Relaxed surfaces of K3GaS3 (P21/c)

Miller indices refer to the conventional cell with roughly a = 8.0 Å, b = 7.6 Å, c = 16.0 Å, beta = 118.9°. A slab's termination, or an adsorbate's site, needn't be the most stable one. Unless it was free, the lattice is the bulk crystal's, which may come from another functional.

A (012) slab (12 Ga, 36 K and 36 S atoms), relaxed in r2SCAN:
84
Lattice="7.724 0 0 0.3696 20.4754 0 0 0 30.5267" pbc="T T F"
K 2.462 1.138 7.745
S 3.428 3.95 8.106
K 1.473 6.805 8.418
K 2.808 12.083 8.707
S 7.287 13.491 8.698
K 5.541 16.234 8.877
S 0.666 9.794 9.078
S 4.677 19.632 9.239
K 5.998 1.92 9.397
Ga 4.628 5.18 9.417
S 6.8 5.005 9.619
K 1.993 17.879 9.802
Ga 7.188 11.482 9.932
S 2.927 14.988 9.896
Ga 0.798 14.409 10.408
S 1.104 0.604 10.464
S 5.109 10.952 10.637
K 6.276 8.109 10.658
S 3.546 6.458 10.854
K 1.715 3.794 10.981
Ga 3.59 20.463 11.049
S 7.483 16.237 11.344
K 5.352 13.856 11.578
K 6.777 19.25 11.566
K 2.395 9.663 11.651
S 0.658 12.51 11.779
S 4.397 1.62 12.226
K 5.632 4.576 12.611
S 3.601 18.961 12.882
K 2.537 15.9 12.976
K 1.247 1.233 13.603
S 7.334 7.955 13.724
K 5.752 10.956 13.753
K 2.771 6.594 13.942
Ga 4.474 0.09 14.07
S 0.63 4.272 14.119
K 6.496 16.68 14.451
K 1.866 12.495 14.648
S 6.936 19.893 14.592
S 4.681 14.095 14.653
S 2.921 9.561 14.858
Ga 7.277 6.018 15.092
Ga 0.816 8.972 15.435
S 5.173 5.428 15.668
S 3.412 0.895 15.874
K 6.227 2.494 15.879
S 1.527 15.572 15.935
K 1.967 18.785 16.075
S 7.464 10.718 16.407
Ga 3.619 14.9 16.457
K 5.322 8.396 16.585
K 2.342 4.034 16.774
S 0.759 7.035 16.803
K 6.847 13.757 16.923
S 4.862 16.504 17.645
K 5.926 19.565 17.551
K 2.461 10.414 17.916
S 3.696 13.37 18.301
S 7.435 2.48 18.748
K 2.742 1.134 18.949
K 5.699 5.327 18.876
K 1.687 16.215 18.96
S 0.98 19.228 19.183
K 6.378 11.195 19.545
Ga 4.874 15.002 19.477
S 4.547 8.532 19.672
S 2.984 4.038 19.89
K 1.818 6.881 19.869
Ga 7.296 0.581 20.119
S 6.989 14.386 20.063
S 5.167 0.002 20.63
Ga 0.905 3.508 20.594
K 6.47 17.587 20.725
S 1.294 9.985 20.908
Ga 3.465 9.81 21.11
K 2.096 13.07 21.13
S 3.786 15.833 21.288
S 7.428 5.195 21.449
K 2.922 19.232 21.65
S 0.806 1.499 21.829
K 5.285 2.907 21.819
K 6.621 8.185 22.109
S 4.666 11.04 22.421
K 5.632 13.852 22.782

A (012) slab (12 Ga, 36 K and 36 S atoms), relaxed in r2SCAN:
84
Lattice="7.724 0 0 0.3696 20.4754 0 0 0 31.6109" pbc="T T F"
S 4.401 12.089 7.699
K 5.53 14.918 8.04
K 1.475 12.268 8.848
K 2.577 17.675 9.239
S 7.178 18.967 9.171
K 5.06 1.401 9.429
S 0.537 15.256 9.5
Ga 4.894 11.287 9.627
K 1.496 3.046 10.004
S 4.376 4.476 9.984
K 6.15 7.145 9.974
S 6.822 10.366 10.173
S 2.432 0.045 10.352
Ga 7.12 16.989 10.417
S 5.007 16.338 10.945
Ga 0.693 19.931 10.892
S 1.161 6.007 11.21
S 3.531 11.726 11.352
K 6.348 13.533 11.437
K 1.715 9.133 11.636
Ga 3.265 5.359 11.713
S 7.017 1.216 11.851
K 5.22 19.324 12.009
K 2.331 15.036 12.127
S 0.575 17.932 12.213
K 6.482 4.24 12.281
S 4.458 7.039 12.862
K 5.61 9.941 13.071
K 2.12 1.034 13.42
S 3.334 3.932 13.654
K 1.337 6.663 14.275
S 7.333 13.447 14.29
K 5.681 16.478 14.278
K 2.791 12.048 14.468
Ga 4.557 5.579 14.748
S 0.635 9.748 14.69
K 5.979 1.744 14.978
K 1.796 17.987 15.123
S 4.589 19.531 15.053
S 6.651 4.927 15.294
S 2.92 15.045 15.357
Ga 7.264 11.483 15.629
Ga 0.83 14.477 15.982
S 1.073 0.558 16.317
S 5.174 10.916 16.254
K 6.298 7.974 16.488
K 1.745 3.741 16.633
S 3.505 6.43 16.558
S 7.458 16.213 16.921
Ga 3.537 20.381 16.863
K 5.302 13.913 17.143
K 2.413 9.483 17.333
S 0.76 12.514 17.321
K 6.756 19.298 17.336
S 4.39 1.553 17.957
K 5.604 4.451 18.191
K 2.484 16.02 18.54
S 3.636 18.922 18.749
K 1.242 1.246 19.33
S 7.519 8.029 19.398
K 5.762 10.925 19.484
K 2.873 6.637 19.602
S 0.707 4.27 19.76
Ga 4.459 0.126 19.898
K 6.378 16.828 19.975
K 1.746 12.428 20.174
S 4.562 14.235 20.259
S 6.932 19.954 20.401
Ga 7.401 6.03 20.719
S 3.087 9.622 20.666
Ga 0.974 8.972 21.194
S 5.292 5.441 21.259
S 1.271 15.595 21.438
S 3.348 1.01 21.627
K 6.228 2.44 21.607
K 1.944 18.816 21.637
Ga 3.199 14.674 21.983
S 7.557 10.705 22.111
K 2.664 4.084 22.182
S 0.915 6.994 22.44
K 5.516 8.286 22.372
K 6.618 13.693 22.763
K 2.564 11.043 23.571
S 3.693 13.872 23.912

A (10-2) slab (8 Ga, 24 K and 24 S atoms), relaxed in r2SCAN:
56
Lattice="7.4939 0 0 0 16.128 0 0 0 28.2929" pbc="T T F"
K 3.338 6.5 7.793
K 0.409 14.564 7.793
S 5.824 0.238 8.935
S 2.116 3.917 8.865
S 5.417 8.302 8.935
S 1.631 11.981 8.865
K 7.314 5.947 9.085
K 3.927 14.011 9.085
K 3.535 1.604 10.581
K 7.261 2.587 10.603
K 0.212 9.668 10.581
K 3.98 10.651 10.603
Ga 2.714 4.853 10.809
S 2.291 7.174 10.821
Ga 1.033 12.917 10.809
S 1.456 15.238 10.821
Ga 4.666 7.409 10.855
Ga 6.575 15.473 10.855
S 5.061 5.097 11.054
S 6.18 13.161 11.054
S 1.865 3.809 12.606
S 1.882 11.873 12.606
S 5.879 0.487 12.656
S 5.361 8.551 12.656
K 7.324 6.167 13.463
K 3.917 14.231 13.463
K 3.564 6.176 13.901
K 0.183 14.24 13.901
K 3.93 2.2 14.392
K 7.311 10.264 14.392
K 0.17 2.209 14.83
K 3.577 10.273 14.83
S 1.614 7.889 15.637
S 2.133 15.953 15.637
S 5.629 4.567 15.687
S 5.612 12.631 15.687
S 2.433 3.278 17.239
S 1.314 11.342 17.239
Ga 2.828 0.967 17.438
Ga 0.919 9.031 17.438
S 5.203 1.202 17.472
Ga 4.78 3.522 17.484
S 6.038 9.266 17.472
Ga 6.461 11.586 17.484
K 0.233 5.789 17.69
K 3.959 6.772 17.712
K 3.514 13.853 17.69
K 7.282 14.836 17.712
K 0.18 2.429 19.208
K 3.567 10.493 19.208
S 2.077 0.074 19.358
S 5.378 4.459 19.428
S 1.67 8.138 19.358
S 5.863 12.523 19.428
K 4.156 1.875 20.499
K 7.085 9.939 20.499

A (110) slab (12 Ga, 36 K and 36 S atoms), relaxed in r2SCAN:
84
Lattice="10.7619 0 0 -5.2783 14.8604 0 0 0 30.3256" pbc="T T F"
K 4.302 14.769 7.849
S 1.065 1.818 8.121
K 1.455 8.297 8.535
S -2.232 9.008 8.474
K 4.025 0.716 8.726
K 8.996 3.857 8.903
K 6.152 11.322 8.955
S 4.666 8.631 9.085
S 7.164 1.072 9.23
Ga 1.747 3.337 9.495
S 0.942 5.363 9.586
K 1.13 12.75 9.673
Ga 6.766 8.134 9.765
S -1.974 12.684 9.787
Ga -1.681 10.449 10.181
S 7.079 5.978 10.377
K 3.942 5.99 10.596
S 4.11 13.294 10.61
S 3.197 2.746 11.048
S 0.432 10.089 10.982
Ga 8.172 0.296 11.106
K 1.307 0.047 11.219
K -0.966 7.299 11.187
K 6.302 3.157 11.401
S -3.388 9.6 11.605
K 3.715 10.066 11.694
S 9.357 1.896 12.307
K 0.771 4.18 12.624
K -0.957 12.564 12.803
S 1.357 14.803 12.885
K 6.985 6.696 13.456
S 3.277 7.112 13.57
K 4.421 13.615 13.81
Ga 7.804 1.595 14.086
K 3.925 1.784 14.125
K 0.764 9.499 14.099
S -0.494 6.643 14.258
S -3.256 14.051 14.344
S 6.595 3.456 14.5
K 6.826 10.764 14.452
S 3.573 10.756 14.784
Ga 1.599 6.295 15.044
Ga 3.884 8.566 15.281
S 1.911 4.104 15.542
S -1.111 11.405 15.825
K -1.342 4.096 15.873
S 8.739 0.809 15.981
S 5.978 8.217 16.068
K 4.72 5.362 16.227
K 1.558 13.076 16.201
Ga -2.32 13.266 16.24
K 1.063 1.245 16.516
S 2.206 7.748 16.755
K -1.501 8.164 16.869
S 4.127 0.058 17.441
K 6.441 2.296 17.522
K 4.712 10.68 17.702
S -3.874 12.965 18.019
K 1.768 4.794 18.632
S 8.871 5.26 18.721
K -0.818 11.703 18.924
K 6.45 7.562 19.138
K 4.176 14.813 19.106
Ga -2.689 14.564 19.219
S 5.051 4.771 19.344
S 2.287 12.114 19.278
S 1.374 1.566 19.715
K 1.542 8.871 19.729
S -1.595 8.882 19.948
Ga 7.165 4.411 20.144
S 7.457 2.176 20.539
Ga -1.283 6.726 20.56
K 4.353 2.11 20.653
S 4.542 9.498 20.74
Ga 3.737 11.524 20.831
S -1.68 13.789 21.096
S 0.817 6.229 21.24
K -0.668 3.538 21.371
K -3.513 11.004 21.423
K 1.459 14.144 21.6
K 4.029 6.563 21.791
S 7.715 5.853 21.851
S 4.419 13.042 22.205
K 1.182 0.091 22.476
